Relaxed point defects in CdZn2Te2Se (Cmc21)

Each is one defect in a periodic cell, named by the atoms that it adds and removes. Nearby atoms may have rearranged, and its site needn't be the most stable one. Unless it was free, the lattice is the bulk crystal's, which may come from another functional.

One Se vacancy (Cd8Se7Te16Zn16, charge +2), relaxed in r2SCAN+rVV10:
47
Lattice="0 7.4466 -7.075 0 7.4466 7.075 12.7976 0 0" pbc="T T T"
Te 4.202 8.568 -4.675
Te 8.589 8.566 -4.676
Te 2.284 4.919 -4.647
Te 10.512 4.919 -4.65
Se 6.399 5.06 -4.44
Zn 4.386 6.153 -3.646
Zn 8.412 6.152 -3.645
Cd 6.394 9.967 -3.562
Zn 2.615 10.175 -3.547
Zn 10.179 10.174 -3.546
Cd -0.001 5.698 -3.372
Te 2.296 2.583 -1.117
Te 10.509 2.579 -1.111
Te 4.198 6.273 -1.062
Te 8.6 6.274 -1.059
Te 4.197 13.709 -1.102
Te 8.599 13.71 -1.098
Te 2.23 9.979 -1.04
Te 10.572 9.975 -1.038
Se 6.398 2.418 -0.904
Se 6.398 9.845 -0.918
Se 0 13.487 -0.879
Se 0 6.107 -0.822
Cd 0.004 1.161 -0.674
Zn 4.384 1.262 -0.225
Zn 8.415 1.263 -0.226
Zn 2.092 5.014 -0.186
Zn 10.707 5.013 -0.188
Zn 4.382 8.719 -0.163
Zn 8.416 8.719 -0.164
Zn 2.107 12.462 -0.192
Zn 10.693 12.46 -0.194
Cd 6.399 4.901 0.016
Cd 0.002 8.624 -0.001
Cd 6.398 12.337 -0.009
Te 2.213 4.973 2.433
Te 10.58 4.974 2.43
Te 4.214 8.629 2.447
Te 8.584 8.628 2.447
Se 6.397 5.028 2.655
Se 12.794 8.793 2.656
Zn 2.104 9.888 3.311
Zn 10.69 9.891 3.316
Zn 4.376 6.187 3.353
Zn 8.419 6.189 3.356
Cd 12.794 6.269 3.547
Cd 6.398 10.019 3.531

One Se vacancy (Cd8Se7Te16Zn16, charge -2), relaxed in r2SCAN+rVV10:
47
Lattice="0 7.4466 -7.075 0 7.4466 7.075 12.7976 0 0" pbc="T T T"
Te 4.229 8.613 -4.676
Te 1.961 5.088 -4.638
Te 8.54 8.605 -4.609
Te 10.639 4.947 -4.512
Se 6.35 4.987 -4.444
Zn 1.735 9.622 -4.401
Zn 4.235 6.105 -3.825
Zn 8.421 6.12 -3.737
Cd 12.351 7.22 -3.576
Zn 10.905 9.37 -3.543
Cd 6.368 10.012 -3.543
Te 2.1 9.97 -1.355
Te 2.294 2.593 -1.19
Te 4.188 6.277 -1.157
Te 8.672 6.236 -1.06
Te 4.149 13.694 -1.118
Te 8.637 13.702 -1.066
Se 12.785 6.137 -0.965
Te 10.567 10.055 -0.962
Se 6.477 2.388 -0.94
Te 10.811 2.435 -0.938
Se 6.405 9.826 -0.882
Se 12.787 13.726 -0.819
Zn 4.231 8.778 -0.327
Zn 4.379 1.302 -0.237
Zn 8.559 1.303 -0.183
Zn 2.034 5.042 -0.233
Zn 1.963 12.384 -0.214
Cd 6.395 4.914 -0.054
Zn 10.83 4.943 -0.105
Zn 8.489 8.712 -0.117
Zn 10.787 12.514 -0.059
Cd 0.012 8.61 0.008
Cd 6.39 12.358 -0.036
Cd 0.364 1.248 0.646
Te 4.121 8.646 2.342
Te 2.195 4.869 2.407
Te 10.679 4.64 2.546
Te 8.716 8.566 2.524
Se 6.417 5.075 2.621
Se 0.028 8.766 2.664
Zn 4.301 6.157 3.313
Zn 2.051 10.042 3.288
Zn 8.578 6.038 3.36
Cd 6.394 9.891 3.461
Zn 10.82 9.922 3.481
Cd 12.784 6.247 3.583

One Se vacancy (Cd8Se7Te16Zn16, charge +1, atomic moments summing to 0.4 μB), relaxed in r2SCAN+rVV10:
47
Lattice="0 7.4466 -7.075 0 7.4466 7.075 12.7976 0 0" pbc="T T T"
Te 4.217 8.566 -4.693
Te 8.579 8.567 -4.689
Te 2.222 4.907 -4.612
Te 10.581 4.907 -4.612
Se 6.398 5.042 -4.462
Cd 0.002 6.455 -3.804
Zn 4.363 6.12 -3.686
Zn 8.436 6.118 -3.688
Cd 6.395 9.973 -3.558
Zn 2.528 10.129 -3.605
Zn 10.275 10.131 -3.607
Se 0 6.136 -1.083
Te 4.188 6.246 -1.079
Te 8.609 6.249 -1.08
Te 2.217 9.966 -1.069
Te 10.583 9.965 -1.071
Te 4.183 13.7 -1.112
Te 8.617 13.701 -1.111
Te 2.108 2.481 -1.016
Te 10.682 2.482 -1.016
Se 6.393 2.393 -0.928
Se 6.396 9.825 -0.907
Se 0.001 13.527 -0.836
Zn 4.321 1.292 -0.272
Zn 8.465 1.291 -0.27
Zn 2.022 4.999 -0.283
Zn 10.776 4.999 -0.286
Zn 4.359 8.701 -0.163
Zn 8.436 8.705 -0.165
Zn 2.088 12.44 -0.168
Zn 10.713 12.438 -0.167
Cd 6.399 4.878 -0.004
Cd 0 8.544 -0.031
Cd 6.4 12.343 -0.041
Cd 12.793 1.044 0.342
Te 2.174 4.968 2.386
Te 10.623 4.969 2.383
Te 4.164 8.646 2.466
Te 8.635 8.644 2.464
Se 6.397 5.036 2.643
Se -0.001 8.768 2.612
Zn 4.345 6.174 3.336
Zn 8.451 6.172 3.336
Zn 2.024 9.879 3.408
Zn 10.774 9.88 3.408
Cd 6.4 9.991 3.5
Cd -0.001 6.306 3.61

One Se vacancy (Cd8Se7Te16Zn16, charge -3, atomic moments summing to 0.5 μB), relaxed in r2SCAN+rVV10:
47
Lattice="0 7.4466 -7.075 0 7.4466 7.075 12.7976 0 0" pbc="T T T"
Te 4.241 8.605 -4.678
Te 1.999 5.101 -4.586
Te 8.504 8.61 -4.642
Te 10.753 5.042 -4.508
Se 6.391 4.987 -4.445
Zn 1.645 9.338 -4.236
Zn 4.284 6.121 -3.806
Zn 8.484 6.121 -3.77
Cd 12.577 7.401 -3.566
Zn 10.902 9.36 -3.644
Cd 6.356 10.019 -3.554
Te 2.262 2.571 -1.18
Te 2.139 10.01 -1.247
Te 4.177 6.282 -1.13
Te 8.665 6.251 -1.085
Te 4.146 13.699 -1.119
Te 8.633 13.707 -1.076
Te 10.753 2.466 -1.022
Te 10.571 10.07 -1.002
Se 6.455 2.404 -0.948
Se 0.002 6.132 -0.945
Se 6.391 9.828 -0.883
Se 12.789 13.696 -0.872
Zn 4.229 8.78 -0.252
Zn 4.365 1.304 -0.231
Zn 8.54 1.319 -0.212
Zn 2.026 5.007 -0.19
Zn 8.495 8.733 -0.153
Cd 6.397 4.93 -0.05
Zn 10.826 4.952 -0.138
Zn 1.963 12.408 -0.147
Zn 10.799 12.514 -0.06
Cd 0.014 8.617 0.005
Cd 6.384 12.364 -0.043
Cd 0.237 1.244 0.645
Te 2.178 4.71 2.435
Te 4.108 8.622 2.398
Te 10.656 4.646 2.513
Te 8.709 8.583 2.49
Se 6.406 5.093 2.628
Se 0.015 8.76 2.666
Zn 4.234 6.108 3.303
Zn 8.58 6.055 3.348
Zn 2.037 10.048 3.298
Zn 10.801 9.984 3.417
Cd 0.016 6.2 3.539
Cd 6.394 9.891 3.458

One Te vacancy (Cd8Se8Te15Zn16, charge +2), relaxed in r2SCAN+rVV10:
47
Lattice="0 7.4466 -7.075 0 7.4466 7.075 12.7976 0 0" pbc="T T T"
Te 2.235 4.899 -4.609
Te 10.564 4.902 -4.607
Te 4.241 8.616 -4.63
Te 8.616 8.623 -4.637
Se 12.749 8.731 -4.454
Se 6.419 5.052 -4.393
Zn 2.028 9.849 -4.346
Zn 10.714 9.915 -3.775
Zn 4.373 6.159 -3.731
Zn 8.467 6.191 -3.701
Cd 12.778 6.227 -3.555
Cd 6.445 10.023 -3.587
Te 2.224 2.52 -1.101
Te 10.532 2.553 -1.099
Te 4.14 6.252 -1.112
Te 8.61 6.289 -1.088
Te 10.617 10.045 -1.139
Te 4.237 13.664 -1.097
Te 8.611 13.715 -1.102
Se 6.402 2.402 -0.892
Se 0.013 6.065 -0.91
Se 6.438 9.889 -0.928
Se 12.746 13.565 -0.916
Zn 4.376 1.266 -0.209
Zn 8.436 1.267 -0.178
Zn 10.707 4.994 -0.198
Zn 8.498 8.752 -0.209
Cd 12.732 1.206 -0.068
Zn 2.057 4.966 -0.139
Zn 10.697 12.473 -0.123
Cd 6.411 4.902 -0.032
Zn 4.833 8.427 0.003
Zn 2.042 13.011 0.006
Cd 6.459 12.363 0.065
Cd 12.314 8.358 0.178
Te 10.558 4.913 2.426
Te 8.622 8.617 2.419
Te 2.219 4.938 2.493
Te 4.206 8.637 2.477
Se 6.403 5.062 2.618
Se 12.787 8.777 2.688
Zn 4.382 6.161 3.348
Zn 2.056 9.877 3.334
Zn 8.447 6.171 3.353
Zn 10.703 9.899 3.363
Cd 12.742 6.247 3.516
Cd 6.456 9.996 3.55

One Te vacancy (Cd8Se8Te15Zn16, charge +1, atomic moments summing to 0.4 μB), relaxed in r2SCAN+rVV10:
47
Lattice="0 7.4466 -7.075 0 7.4466 7.075 12.7976 0 0" pbc="T T T"
Te 2.209 4.86 -4.583
Te 10.568 4.898 -4.623
Te 4.207 8.613 -4.597
Te 8.611 8.631 -4.632
Se 12.707 8.71 -4.453
Se 6.407 5.044 -4.4
Zn 1.978 9.834 -4.239
Zn 4.35 6.142 -3.728
Zn 8.469 6.18 -3.711
Zn 10.698 9.93 -3.69
Cd 6.432 10.007 -3.562
Cd 12.769 6.21 -3.485
Te 2.197 2.516 -1.062
Te 10.559 2.585 -1.116
Te 4.129 6.231 -1.097
Te 8.602 6.271 -1.09
Te 10.668 9.948 -1.072
Te 4.167 13.625 -1.079
Te 8.6 13.714 -1.096
Se 6.378 2.369 -0.877
Se 0.004 6.236 -0.853
Se 6.408 9.859 -0.902
Se 12.721 13.538 -0.946
Zn 4.335 1.236 -0.181
Zn 8.465 1.287 -0.19
Zn 1.97 4.998 -0.172
Zn 10.764 5.055 -0.202
Zn 8.506 8.733 -0.192
Cd 0.427 8.895 -0.168
Zn 10.678 12.399 -0.168
Cd 12.707 1.163 -0.061
Cd 6.4 4.884 -0.026
Zn 4.689 8.473 0.004
Cd 6.431 12.355 0.045
Zn 1.971 12.8 -0.016
Te 10.555 4.906 2.426
Te 8.61 8.624 2.439
Te 2.194 4.917 2.481
Te 4.162 8.629 2.514
Se 6.397 5.049 2.631
Se 12.77 8.775 2.55
Zn 10.738 9.88 3.337
Zn 4.361 6.138 3.356
Zn 8.45 6.173 3.353
Zn 1.963 9.826 3.387
Cd 12.733 6.303 3.467
Cd 6.431 9.98 3.554

One Te vacancy (Cd8Se8Te15Zn16, charge -1, atomic moments summing to 0.5 μB), relaxed in r2SCAN+rVV10:
47
Lattice="0 7.4466 -7.075 0 7.4466 7.075 12.7976 0 0" pbc="T T T"
Te 10.596 4.954 -4.649
Te 8.596 8.647 -4.612
Se 6.364 5.075 -4.441
Te 3.959 8.711 -4.435
Se 0.039 8.837 -4.286
Zn 4.228 6.156 -3.815
Zn 8.45 6.165 -3.724
Cd 0.093 6.231 -3.556
Zn 10.714 9.897 -3.617
Cd 6.322 9.936 -3.543
Zn 1.81 10.223 -3.077
Te 2.169 2.505 -1.076
Te 10.643 2.555 -1.107
Te 4.16 6.177 -1.131
Te 8.616 6.251 -1.081
Te 4.047 13.569 -1.057
Te 8.578 13.69 -1.09
Te 10.767 9.88 -0.999
Se 12.777 13.539 -0.958
Se 0.093 6.318 -0.893
Se 6.268 9.755 -0.865
Se 6.327 2.299 -0.835
Zn 1.883 11.911 -0.827
Cd 1.157 9.046 -0.365
Zn 10.719 12.384 -0.25
Zn 8.484 1.288 -0.19
Zn 1.992 4.975 -0.184
Zn 10.849 5.089 -0.22
Zn 8.483 8.756 -0.199
Zn 4.132 8.614 -0.121
Zn 4.22 1.207 -0.026
Cd 6.4 4.85 -0.01
Cd 6.35 12.292 -0.036
Cd 0.012 1.136 0.119
Te 2.18 12.273 2.196
Te 10.617 4.907 2.43
Se 0.035 8.845 2.372
Te 2.204 4.951 2.474
Te 4.171 8.648 2.514
Te 8.624 8.658 2.466
Se 6.4 5.035 2.652
Zn 8.482 6.161 3.335
Zn 10.83 9.916 3.288
Zn 4.357 6.179 3.396
Zn 1.975 9.927 3.362
Cd 12.784 6.436 3.452
Cd 6.399 10.014 3.568

One Te vacancy (Cd8Se8Te15Zn16, charge -3, atomic moments summing to 0.5 μB), loosely relaxed in r2SCAN+rVV10:
47
Lattice="0 7.4466 -7.075 0 7.4466 7.075 12.7976 0 0" pbc="T T T"
Te 10.641 4.946 -4.678
Te 8.601 8.636 -4.624
Te 3.982 8.641 -4.506
Se 6.425 5.026 -4.442
Se 0.027 8.85 -4.37
Zn 4.315 6.163 -3.752
Zn 8.496 6.147 -3.734
Zn 10.729 9.867 -3.641
Cd 0.117 6.295 -3.525
Cd 6.276 9.879 -3.542
Zn 1.262 10.541 -2.791
Te 10.556 2.603 -1.174
Te 2.173 2.468 -1.075
Te 4.263 6.112 -1.084
Te 8.635 6.266 -1.085
Te 8.559 13.666 -1.1
Te 10.722 9.871 -1.024
Te 4.021 13.536 -1.03
Se 12.679 13.67 -1.012
Se 0.097 6.311 -0.875
Se 6.229 9.727 -0.862
Se 6.359 2.274 -0.832
Cd 1.539 9.21 -0.481
Zn 1.725 11.979 -0.547
Zn 10.878 5.089 -0.251
Zn 8.442 8.803 -0.257
Zn 10.733 12.374 -0.298
Zn 8.491 1.26 -0.198
Zn 2.019 4.966 -0.234
Zn 4.002 8.606 -0.114
Zn 4.252 1.131 -0.042
Cd 6.461 4.805 0.015
Cd 6.321 12.258 -0.043
Cd 12.691 1.203 0.073
Se 0.071 8.863 2.328
Te 2.224 12.306 2.312
Te 2.223 4.893 2.444
Te 10.627 4.894 2.404
Te 8.649 8.625 2.42
Te 4.242 8.614 2.567
Se 6.404 5.002 2.679
Zn 10.863 9.885 3.238
Zn 8.49 6.137 3.317
Zn 4.329 6.151 3.432
Cd 0.034 6.456 3.389
Zn 2.025 9.893 3.361
Cd 6.454 9.972 3.59

One Cd vacancy (Cd7Se8Te16Zn16, charge -1, atomic moments summing to 0.7 μB), relaxed in r2SCAN+rVV10:
47
Lattice="0 7.4466 -7.075 0 7.4466 7.075 12.7976 0 0" pbc="T T T"
Se 12.796 8.787 -4.66
Te 2.187 4.898 -4.622
Te 10.613 4.898 -4.629
Te 4.153 8.643 -4.631
Te 8.645 8.644 -4.631
Se 6.401 5.064 -4.433
Zn 4.312 6.162 -3.734
Zn 8.492 6.165 -3.735
Zn 1.941 9.835 -3.726
Zn 10.856 9.839 -3.725
Cd 12.795 6.404 -3.587
Cd 6.399 9.969 -3.568
Te 4.143 6.244 -1.092
Te 8.656 6.249 -1.09
Te 2.197 10.001 -1.093
Te 10.604 10.007 -1.092
Te 4.16 13.709 -1.087
Te 8.641 13.715 -1.087
Te 2.027 2.428 -1.017
Te 10.795 2.411 -1.001
Se 6.4 2.379 -0.892
Se 12.794 6.109 -0.921
Se 6.399 9.83 -0.892
Se 0.008 13.744 -0.845
Zn 4.248 1.348 -0.23
Zn 8.556 1.356 -0.229
Zn 2.021 4.906 -0.198
Zn 10.766 4.895 -0.205
Zn 4.312 8.731 -0.185
Zn 8.486 8.735 -0.184
Zn 1.956 12.493 -0.201
Zn 10.845 12.506 -0.205
Cd 6.4 4.908 -0.036
Cd 12.796 8.608 0
Cd 6.402 12.371 -0.029
Te 10.601 4.895 2.449
Te 2.198 4.892 2.452
Te 4.158 8.642 2.455
Te 8.648 8.644 2.453
Se 6.401 5.061 2.636
Se 12.793 8.764 2.63
Zn 4.317 6.155 3.351
Zn 8.485 6.156 3.352
Zn 2.031 9.891 3.459
Zn 10.765 9.904 3.477
Cd 6.4 9.984 3.523
Cd 0 6.26 3.615

One interstitial Se atom (Cd8Se9Te16Zn16, charge -2), loosely relaxed in r2SCAN+rVV10:
49
Lattice="0 7.4466 -7.075 0 7.4466 7.075 12.7976 0 0" pbc="T T T"
Te 4.105 8.755 -4.648
Te 8.695 8.751 -4.647
Se 6.403 5.273 -4.422
Se 0.004 7.98 -4.087
Zn 1.723 9.833 -3.958
Zn 11.079 9.832 -3.954
Zn 4.278 6.303 -3.713
Zn 8.53 6.3 -3.709
Cd 6.401 10.045 -3.626
Cd 0.007 5.561 -3.299
Te 2.232 2.476 -1.185
Te 10.567 2.473 -1.188
Te 2.197 10.008 -1.239
Te 10.604 10.006 -1.242
Te 8.732 6.247 -1.091
Te 4.07 6.25 -1.095
Te 8.559 13.753 -1.054
Se 6.398 9.858 -0.969
Se 12.794 13.564 -0.973
Te 4.231 13.756 -1.042
Se 6.401 2.492 -0.9
Se -0.001 6.068 -0.729
Zn 4.312 8.732 -0.292
Zn 8.488 8.73 -0.296
Zn 2.04 12.433 -0.27
Zn 10.748 12.435 -0.274
Zn 4.363 1.342 -0.197
Zn 8.442 1.334 -0.198
Cd 6.399 5.055 -0.091
Cd 0.002 8.659 -0.117
Cd 6.398 12.339 0.022
Zn 1.948 4.828 0.076
Zn 10.858 4.818 0.085
Cd 0 1.034 0.231
Se 12.794 3.327 1.546
Te 4.323 8.759 2.363
Te 8.48 8.783 2.359
Te 2.319 12.273 2.361
Te 10.49 12.278 2.359
Te 2.476 5.144 2.633
Se 6.401 5.112 2.586
Te 10.316 5.152 2.632
Se 0.006 8.822 2.552
Zn 2.132 9.831 3.283
Zn 10.681 9.836 3.283
Cd 12.794 6.277 3.4
Zn 4.527 6.395 3.415
Zn 8.27 6.419 3.398
Cd 6.393 10.241 3.54

One interstitial Se atom (Cd8Se9Te16Zn16, charge -1, atomic moments summing to 0.6 μB), loosely relaxed in r2SCAN+rVV10:
49
Lattice="0 7.4466 -7.075 0 7.4466 7.075 12.7976 0 0" pbc="T T T"
Te 4.142 8.686 -4.666
Te 8.726 8.765 -4.613
Se 6.421 5.199 -4.472
Se 12.609 7.979 -4.278
Zn 4.314 6.218 -3.818
Zn 8.491 6.319 -3.769
Zn 11.132 9.979 -3.823
Zn 1.795 9.357 -3.722
Cd 6.415 9.949 -3.576
Cd 12.718 5.538 -3.44
Te 2.231 2.529 -1.154
Te 4.211 6.29 -1.205
Te 2.223 9.935 -1.173
Te 10.648 9.996 -1.18
Te 10.585 2.532 -1.064
Te 8.628 6.301 -1.132
Te 4.182 13.704 -1.072
Se 6.407 2.419 -0.893
Se 12.761 6.028 -0.864
Se 6.414 9.865 -0.93
Se 12.779 13.655 -0.927
Zn 1.977 12.418 -0.325
Zn 10.771 12.447 -0.269
Zn 4.337 1.296 -0.215
Zn 2.098 5.004 -0.245
Zn 4.362 8.725 -0.206
Zn 8.499 8.774 -0.24
Zn 8.453 1.289 -0.138
Cd 6.398 4.951 -0.06
Zn 10.693 4.992 -0.1
Cd 0.011 8.579 -0.038
Cd 6.421 12.36 -0.028
Cd 0.033 1.308 0.236
Se 0.52 3.498 2.152
Te 2.297 5.786 2.241
Te 10.385 12.221 2.345
Te 2.281 12.255 2.328
Te 8.524 8.666 2.409
Te 4.339 8.752 2.442
Te 10.325 5.038 2.488
Se 6.337 5.009 2.599
Se 12.736 8.876 2.609
Zn 2.101 9.821 3.295
Zn 4.502 6.29 3.429
Zn 8.26 6.264 3.353
Zn 10.651 9.838 3.378
Cd 12.607 6.336 3.51
Cd 6.452 10.189 3.544
Te 8.599 6.298 5.97

One interstitial Te atom (Cd8Se8Te17Zn16, charge -2), loosely relaxed in r2SCAN+rVV10:
49
Lattice="0 7.4466 -7.075 0 7.4466 7.075 12.7976 0 0" pbc="T T T"
Te 4.128 8.783 -4.653
Te 8.679 8.782 -4.651
Se 6.4 5.323 -4.452
Se 0.015 7.66 -4.066
Zn 4.267 6.323 -3.778
Zn 8.529 6.326 -3.771
Zn 1.716 9.432 -3.786
Zn 11.101 9.415 -3.774
Cd 6.402 10.102 -3.606
Cd 0.004 5.276 -3.208
Te 2.228 2.575 -1.192
Te 10.574 2.578 -1.189
Te 2.19 10.022 -1.222
Te 10.609 10.019 -1.22
Te 4.118 6.331 -1.143
Te 8.674 6.333 -1.138
Se 6.397 9.934 -0.964
Se 12.79 13.612 -1.04
Se 6.397 2.519 -0.872
Se 12.793 6.042 -0.688
Zn 4.323 8.8 -0.271
Zn 8.475 8.803 -0.27
Zn 2.03 12.494 -0.329
Zn 10.752 12.494 -0.329
Zn 4.32 1.389 -0.205
Zn 8.481 1.389 -0.206
Cd 6.394 5.075 -0.071
Cd 0.001 8.636 -0.123
Cd 6.392 12.421 0.001
Zn 2.089 4.981 0.051
Zn 10.702 4.984 0.057
Cd 0.005 1.043 0.191
Te 12.796 3.266 1.852
Te 2.338 12.275 2.297
Te 10.464 12.29 2.302
Te 4.369 8.856 2.366
Te 8.436 8.861 2.368
Se 0.002 8.903 2.545
Se 6.399 5.156 2.586
Te 2.518 5.274 2.602
Te 10.275 5.275 2.609
Cd 12.795 6.34 3.317
Zn 2.153 9.853 3.275
Zn 10.655 9.866 3.278
Zn 4.551 6.501 3.368
Zn 8.246 6.507 3.373
Cd 6.395 10.338 3.585
Te 4.221 6.371 5.993
Te 8.565 6.369 5.997

One interstitial Te atom (Cd8Se8Te17Zn16, charge -1, atomic moments summing to 0.6 μB), loosely relaxed in r2SCAN+rVV10:
49
Lattice="0 7.4466 -7.075 0 7.4466 7.075 12.7976 0 0" pbc="T T T"
Te 4.205 8.671 -4.685
Te 8.741 8.779 -4.608
Se 6.451 5.231 -4.517
Se 12.682 8.07 -4.318
Zn 4.354 6.215 -3.833
Zn 11.062 10.005 -3.809
Zn 8.48 6.355 -3.746
Zn 1.926 9.342 -3.633
Cd 6.438 9.977 -3.576
Cd 12.71 5.623 -3.492
Te 2.21 2.504 -1.16
Te 4.195 6.277 -1.241
Te 10.663 9.976 -1.167
Te 8.59 6.304 -1.127
Te 2.246 9.892 -1.088
Te 4.159 13.704 -1.091
Te 10.59 2.54 -1.041
Se 12.787 13.589 -0.951
Se 6.424 2.428 -0.863
Se 12.706 6.028 -0.905
Se 6.418 9.853 -0.938
Zn 2.041 4.971 -0.259
Zn 1.997 12.39 -0.285
Zn 10.751 12.43 -0.275
Zn 4.339 1.301 -0.238
Zn 4.394 8.687 -0.156
Zn 8.502 8.778 -0.241
Zn 8.467 1.293 -0.126
Cd 6.365 4.967 -0.052
Zn 10.646 5.003 -0.09
Cd 6.409 12.351 -0.065
Cd 0.018 8.548 0.021
Cd 0.021 1.197 0.153
Te 2.32 6.243 2.018
Te 0.605 3.703 2.263
Te 10.375 12.279 2.341
Te 8.537 8.698 2.41
Te 2.283 12.279 2.352
Te 10.192 5.066 2.485
Te 4.442 8.872 2.488
Se 6.255 5.029 2.602
Se 12.699 8.906 2.661
Zn 2.112 9.824 3.273
Zn 8.152 6.313 3.365
Zn 4.44 6.351 3.408
Zn 10.637 9.912 3.4
Cd 12.569 6.305 3.489
Cd 6.553 10.277 3.598
Te 8.59 6.307 5.97

One interstitial Te atom (Cd8Se8Te17Zn16, charge -3, atomic moments summing to 0.5 μB), loosely relaxed in r2SCAN+rVV10:
49
Lattice="0 7.4466 -7.075 0 7.4466 7.075 12.7976 0 0" pbc="T T T"
Te 4.139 8.798 -4.651
Te 8.644 8.809 -4.656
Se 6.4 5.306 -4.444
Se 12.791 7.382 -3.999
Zn 4.294 6.333 -3.789
Zn 8.502 6.347 -3.789
Zn 1.653 9.145 -3.721
Zn 11.132 9.149 -3.721
Cd 6.39 10.157 -3.596
Cd 0.003 4.884 -3.052
Te 2.206 2.617 -1.156
Te 2.177 10.002 -1.244
Te 10.622 10.001 -1.242
Te 10.593 2.62 -1.147
Te 4.112 6.348 -1.146
Te 8.691 6.344 -1.144
Se 0 13.591 -1.086
Se 6.402 9.959 -0.954
Se 6.396 2.534 -0.898
Se 0.006 6.145 -0.594
Zn 2.093 12.5 -0.427
Zn 10.703 12.5 -0.428
Zn 4.313 8.823 -0.276
Zn 8.488 8.818 -0.27
Zn 4.306 1.425 -0.219
Zn 8.489 1.429 -0.221
Cd 6.399 5.089 -0.121
Cd 0.001 8.703 0.006
Cd 6.399 12.457 0.005
Zn 2.056 5.024 0.078
Zn 10.753 5.027 0.079
Cd 0 0.956 0.251
Te 12.795 3.119 1.965
Te 2.426 12.352 2.169
Te 10.371 12.372 2.165
Te 4.299 8.895 2.361
Te 8.513 8.903 2.366
Se 6.4 5.194 2.539
Te 2.508 5.241 2.62
Te 10.294 5.251 2.62
Se 12.792 8.966 2.63
Cd 0.003 6.38 3.262
Zn 4.538 6.535 3.314
Zn 8.262 6.54 3.311
Zn 2.102 10.035 3.307
Zn 10.703 10.068 3.325
Cd 6.4 10.295 3.543
Te 4.258 6.415 5.935
Te 8.538 6.415 5.936

One interstitial Cd atom (Cd9Se8Te16Zn16, charge +2), relaxed in r2SCAN+rVV10:
49
Lattice="0 7.4466 -7.075 0 7.4466 7.075 12.7976 0 0" pbc="T T T"
Te 2.243 4.939 -4.616
Te 10.558 4.94 -4.615
Te 4.193 8.662 -4.635
Te 8.598 8.661 -4.636
Se 6.399 5.081 -4.45
Se 12.796 8.819 -4.45
Zn 4.37 6.206 -3.739
Zn 8.429 6.205 -3.74
Zn 2.114 9.889 -3.661
Zn 10.679 9.881 -3.658
Cd 0.002 6.213 -3.583
Cd 6.395 9.995 -3.507
Te 2.201 2.553 -1.069
Te 10.606 2.554 -1.061
Te 4.268 6.315 -1.108
Te 8.532 6.315 -1.109
Te 2.233 9.973 -1.065
Te 10.566 9.969 -1.062
Te 4.169 13.728 -1.09
Te 8.633 13.727 -1.089
Se 6.401 2.396 -0.916
Se 0.001 6.15 -0.911
Se 6.399 9.884 -0.876
Se 0 13.417 -0.919
Zn 2.176 5.114 -0.278
Zn 10.624 5.116 -0.277
Zn 4.37 1.283 -0.174
Zn 8.432 1.282 -0.175
Zn 4.372 8.761 -0.161
Zn 8.427 8.76 -0.159
Zn 2.103 12.418 -0.164
Zn 10.698 12.414 -0.162
Cd 0.006 0.946 -0.101
Cd 6.4 4.864 0.002
Cd 0.002 8.671 0.005
Cd 6.399 12.387 -0.016
Cd 0.001 3.7 1.018
Te 10.552 4.948 2.465
Te 2.242 4.957 2.461
Te 4.165 8.683 2.461
Te 8.626 8.691 2.464
Se 6.4 5.049 2.642
Se 12.794 8.82 2.647
Zn 2.036 9.937 3.347
Zn 4.471 6.291 3.397
Zn 8.33 6.298 3.397
Zn 10.759 9.94 3.355
Cd 12.794 6.356 3.548
Cd 6.392 10.041 3.519

Se in place of one Zn atom (Cd8Se9Te16Zn15, charge +2), relaxed in r2SCAN+rVV10:
48
Lattice="0 7.4466 -7.075 0 7.4466 7.075 12.7976 0 0" pbc="T T T"
Te 8.59 8.595 -4.656
Te 10.55 4.89 -4.642
Te 4.334 8.611 -4.65
Se 12.617 8.664 -4.483
Se 6.371 5.063 -4.439
Zn 4.311 6.093 -3.689
Zn 8.437 6.145 -3.711
Se 2.019 9.877 -3.749
Zn 10.625 9.935 -3.695
Cd 12.764 6.141 -3.507
Cd 6.522 10.066 -3.489
Te 2.207 2.524 -1.087
Te 10.555 2.555 -1.106
Te 4.193 6.246 -1.087
Te 8.616 6.277 -1.103
Te 10.572 10.003 -1.091
Te 4.223 13.724 -1.071
Te 8.61 13.722 -1.099
Te 2.254 10.014 -0.956
Se 6.408 2.418 -0.924
Se 0.002 6.095 -0.872
Se 6.429 9.849 -0.877
Se 12.772 13.554 -0.902
Zn 4.367 1.319 -0.264
Zn 8.443 1.281 -0.208
Zn 2.066 4.98 -0.244
Zn 10.712 5.003 -0.199
Zn 4.441 8.674 -0.186
Zn 8.478 8.713 -0.176
Zn 10.705 12.455 -0.184
Zn 2.057 12.571 -0.194
Cd 12.751 1.179 -0.105
Cd 6.437 4.904 -0.029
Cd 12.716 8.592 -0.023
Cd 6.441 12.349 0.001
Te 10.582 4.902 2.422
Te 2.278 5.045 2.442
Te 4.151 8.621 2.429
Te 8.604 8.625 2.439
Te 2.204 12.333 2.425
Se 6.447 5.062 2.62
Se 12.787 8.776 2.619
Zn 10.716 9.879 3.345
Zn 4.49 6.214 3.405
Zn 8.491 6.184 3.36
Zn 2.031 9.879 3.355
Cd 12.708 6.298 3.548
Cd 6.401 9.99 3.498
